MgIn4Sb4S (R3m)

This crystal was derived from CdIn4Sb4S (R3m; itself a constructed crystal) by replacing Cd by Mg.

Method
The geometry is from r2SCAN (VASP, 500 eV cutoff) under symmetry constraints. Single-point runs followed with the hybrid HSE06 (VASP). Values from PBEsol (VASP) and the machine-learned potential PET-OMat-S follow a separate relaxation.

Computing times, on virtual CPUs of a shared Intel Xeon server
Method | k-points | One run
r2SCAN (VASP) | 8×8×8 | 6 min on 16 CPUs
PBEsol (VASP) | 8×8×8 | 2.2 min on 8 CPUs
HSE06 (VASP) | 4×4×4 | 33 min on 16 CPUs
PET-OMat-S | n/a | under 1 s on 1 CPU
One run is the wall time to compute the 10-atom cell from scratch, at fixed geometry with those k-points, plus any analysis of its bands, orbitals and charges, which differs between methods. Semilocal runs correct the energies, forces and stresses of HSE06 (VASP) for a coarse k-mesh, and a single run's time leaves them out.

Spin-orbit coupling is left out of the properties listed below, though the crystal holds Sb. The formation energy's elemental references include the S8 molecule. The HSE06 k-mesh is coarse, which can put its gap about 0.1 eV off.

Structure
The crystal is trigonal (R3m). Its primitive cell in POSCAR format:
MgIn4Sb4S
1.0
2.2737 3.9381 0
-2.2737 3.9381 0
0 -2.6254 18.429
S Mg In Sb
1 1 4 4
Direct
0.6541 0.6541 0.9624
0.999 0.999 0.9971
0.803 0.803 0.4089
0.6082 0.6082 0.8246
0.4005 0.4005 0.2014
0.2056 0.2056 0.6169
0.8547 0.8547 0.564
0.4521 0.4521 0.3562
0.2573 0.2573 0.772
0.0493 0.0493 0.148

Mg has 3 S at 2.70 and 1 Sb at 2.78 Å.

Stability
At 0 K, PET-OMat-S finds no imaginary vibration in a supercell of 40 atoms.

Properties
Property | Method and value
Band gap (eV) | r2SCAN gives 0.22, HSE06 gives 0.43, PBEsol gives 0.00
Formation energy (eV/atom) | r2SCAN gives −0.427, PBEsol gives −0.255, PET-OMat-S gives −0.280
Volume per atom (Å³) | r2SCAN gives 33.00, PBEsol gives 32.49, PET-OMat-S gives 34.15
Bulk modulus (GPa) | PET-OMat-S gives 38

The r2SCAN gap is so narrow that the bands may be crossed or inverted.